Relaxed crystal structures

SrCoSn3 (I4mm), relaxed in r2SCAN:
{"group": "I4mm", "cell": {"a": 4.713, "c": 10.904}, "sites": [["Sr", "2a", 0, 0, 0], ["Co", "2a", 0, 0, 0.3358], ["Sn", "2a", 0, 0, 0.5593], ["Sn", "4b", 0, 0.5, 0.2502]]}

SrSn3 (R3m), relaxed in r2SCAN:
{"group": "R3m", "cell": {"a": 6.978, "c": 8.374}, "sites": [["Sr", "3a", 0, 0, 0], ["Sn", "9b", 0.5189, 0.4811, -0.0256]]}

SrSn5 (Immm), relaxed in r2SCAN:
{"group": "Immm", "cell": {"a": 4.519, "b": 7.133, "c": 11.008}, "sites": [["Sr", "2a", 0, 0, 0], ["Sn", "2d", 0.5, 0, 0.5], ["Sn", "8l", 0, 0.2063, 0.3355]]}

SrSn3 (P4mm), relaxed in r2SCAN:
{"group": "P4mm", "cell": {"a": 4.749, "c": 5.327}, "sites": [["Sr", "1a", 0, 0, 0], ["Sn", "1b", 0.5, 0.5, 0.1466], ["Sn", "2c", 0.5, 0, 0.5197]]}

SrSn3 (I4mm), relaxed in r2SCAN:
{"group": "I4mm", "cell": {"a": 4.652, "c": 11.379}, "sites": [["Sr", "2a", 0, 0, 0], ["Sn", "2a", 0, 0, 0.5864], ["Sn", "4b", 0, 0.5, 0.262]]}

SrSn5 (P6/mmm), relaxed in r2SCAN:
{"group": "P6/mmm", "cell": {"a": 5.405, "c": 6.811}, "sites": [["Sr", "1a", 0, 0, 0], ["Sn", "1b", 0, 0, 0.5], ["Sn", "4h", "1/3", "2/3", 0.281]]}
